Relaxed structures: K(110) on HfO2(210) (polar orthorhombic hafnia structure)

The metal film is strained to fit the substrate, and the learned potential PET-MAD placed it. DFT then relaxed the substrate's upper half and the film's two nearest planes, with the rest of the film rigid.

The strained film alone (24 K atoms), relaxed in r2SCAN+rVV10:
24
Lattice="0 5.0449 0 -22.6341 0 0 0 0 33.1853" pbc="T T F"
K -16.494 0.979 15.628
K -5.053 3.526 16.026
K -12.925 3.588 15.982
K -1.485 1.045 16.06
K -9.063 1.042 16.314
K -20.409 3.485 16.304
K -15.919 3.484 19.817
K -12.156 0.987 19.874
K -0.831 3.481 19.9
K -19.635 0.933 19.974
K -4.569 0.927 19.976
K -8.312 3.493 19.977
K -16.201 0.893 23.866
K -8.656 0.893 23.866
K -1.111 0.893 23.866
K -19.973 3.415 23.866
K -12.428 3.415 23.866
K -4.884 3.415 23.866
K -19.973 0.893 27.615
K -12.428 0.893 27.615
K -4.884 0.893 27.615
K -16.201 3.415 27.615
K -8.656 3.415 27.615
K -1.111 3.415 27.615

The substrate's slab alone (32 Hf and 64 O atoms), relaxed in r2SCAN+rVV10:
96
Lattice="0 5.0449 0 -22.6341 0 0 0 0 33.1853" pbc="T T F"
O -12.435 0.884 5.508
O -1.118 0.884 5.508
O -18.234 1.157 5.5
O -6.917 1.157 5.5
Hf -16.693 0.134 6.146
Hf -5.376 0.134 6.146
O -15.107 1.349 6.277
O -3.789 1.349 6.277
Hf -22.422 2.067 6.303
Hf -11.105 2.067 6.303
O -20.806 0.938 6.467
O -9.489 0.938 6.467
O -14.992 3.916 6.505
O -3.675 3.916 6.505
O -20.796 3.449 6.583
O -9.479 3.449 6.583
Hf -19.159 2.287 6.874
Hf -7.842 2.287 6.874
O -17.449 3.438 6.861
O -6.132 3.438 6.861
Hf -13.508 0.112 7.007
Hf -2.191 0.112 7.007
O -12.268 3.43 7.223
O -0.951 3.43 7.223
Hf -15.618 2.605 7.928
Hf -4.301 2.605 7.928
O -16.953 0.897 7.959
O -5.636 0.897 7.959
O -11.587 0.979 8.012
O -0.269 0.979 8.012
Hf -21.048 4.888 8.193
Hf -9.731 4.888 8.193
O -19.462 1.214 8.583
O -8.145 1.214 8.583
O -14.121 1.268 8.686
O -2.804 1.268 8.686
O -19.382 3.75 8.79
O -8.065 3.75 8.79
O -14.081 3.77 8.994
O -2.764 3.77 8.994
Hf -12.394 2.526 9.221
Hf -1.077 2.526 9.221
O -21.829 3.243 9.258
O -10.512 3.243 9.258
Hf -17.895 0.004 9.523
Hf -6.578 0.004 9.523
O -16.786 3.215 9.529
O -5.469 3.215 9.529
O -21.295 0.719 10.227
O -9.978 0.719 10.227
Hf -20.141 2.461 10.269
Hf -8.824 2.461 10.269
Hf -14.255 0.076 10.544
Hf -2.938 0.076 10.544
O -16.172 0.732 10.539
O -4.855 0.732 10.539
O -12.593 1.29 10.828
O -1.276 1.29 10.828
O -18.631 1.208 11.026
O -7.314 1.208 11.026
O -12.571 3.833 11.115
O -1.254 3.833 11.115
O -18.556 3.716 11.227
O -7.239 3.716 11.227
Hf -16.948 2.382 11.606
Hf -5.631 2.382 11.606
O -21.064 3.425 11.828
O -9.747 3.425 11.828
O -15.096 3.546 11.771
O -3.779 3.546 11.771
Hf -22.388 0.096 11.896
Hf -11.071 0.096 11.896
O -14.431 0.966 12.557
O -3.114 0.966 12.557
Hf -13.189 2.673 12.795
Hf -1.872 2.673 12.795
O -20.567 0.923 12.906
O -9.25 0.923 12.906
Hf -18.841 4.81 12.918
Hf -7.524 4.81 12.918
O -17.217 0.946 13.217
O -5.9 0.946 13.217
O -11.709 1.417 13.306
O -0.392 1.417 13.306
O -17.191 3.48 13.33
O -5.874 3.48 13.33
O -11.574 3.894 13.53
O -0.257 3.894 13.53
Hf -15.583 4.628 13.467
Hf -4.266 4.628 13.467
Hf -21.313 2.667 13.642
Hf -9.996 2.667 13.642
O -14.25 3.461 14.286
O -2.933 3.461 14.286
O -19.778 3.691 14.293
O -8.461 3.691 14.293

The strained film alone (24 K atoms), relaxed in r2SCAN+rVV10:
24
Lattice="0 5.0449 0 -22.6341 0 0 0 0 33.1853" pbc="T T F"
K -16.226 0.58 16.416
K -8.682 0.58 16.416
K -1.137 0.58 16.416
K -19.999 3.103 16.416
K -12.454 3.103 16.416
K -4.909 3.103 16.416
K -20.004 0.584 20.283
K -12.459 0.584 20.283
K -4.914 0.584 20.283
K -16.232 3.107 20.283
K -8.687 3.107 20.283
K -1.142 3.107 20.283
K -16.229 0.582 24.035
K -8.684 0.582 24.035
K -1.139 0.582 24.035
K -20.001 3.104 24.035
K -12.457 3.104 24.035
K -4.912 3.104 24.035
K -20.001 0.582 27.783
K -12.457 0.582 27.783
K -4.912 0.582 27.783
K -16.229 3.104 27.783
K -8.684 3.104 27.783
K -1.139 3.104 27.783
